Relaxed point defects in Hf3InS6 (P-31m)

Each is one defect in a periodic cell, named by the atoms that it adds and removes. Nearby atoms may have rearranged, and its site needn't be the most stable one. Unless it was free, the lattice is the bulk crystal's, which may come from another functional.

One interstitial H atom (HHf12In4S24), relaxed in r2SCAN with the lattice free:
41
Lattice="-0.5236 0.8906 -8.26 -11.9977 -0.9454 7.4763 -6.7486 11.6757 -9.8075" pbc="T T T"
S -14.896 11.491 -11.787
S -11.773 9.684 -11.387
S -8.638 11.513 -11.421
S -8.64 7.914 -10.981
S -5.508 6.116 -10.601
Hf -16.037 9.823 -10.238
Hf -12.886 11.647 -10.219
Hf -12.905 8.088 -9.781
Hf -9.79 9.862 -9.816
Hf -9.74 6.301 -9.389
Hf -6.628 8.066 -9.421
Hf -6.643 4.478 -9.035
Hf -3.558 2.668 -8.654
S -14.054 10.019 -8.63
S -10.905 8.229 -8.222
S -7.763 10.048 -8.238
S -7.765 6.426 -7.832
S -4.661 4.623 -7.445
H -13.003 4.684 -5.335
In -11.364 3.788 -5.125
In -0.798 1.081 -4.474
S -17.506 8.76 -3.553
S -14.367 6.97 -3.131
S -14.381 3.391 -2.735
S -11.244 5.212 -2.695
S -11.27 1.623 -2.375
S -8.141 3.424 -2.355
Hf -18.621 10.709 -2.406
S -5.01 1.632 -1.977
Hf -15.538 5.347 -1.511
Hf -12.412 3.551 -1.125
Hf -9.26 1.75 -0.783
S -16.641 7.311 -0.365
S -13.523 5.51 0.056
S -13.535 1.873 0.434
S -10.384 3.718 0.418
S -10.425 0.1 0.804
S -7.283 1.923 0.808
S -4.152 0.141 1.181
In -14.492 4.262 2.714
In -8.472 0.748 3.405
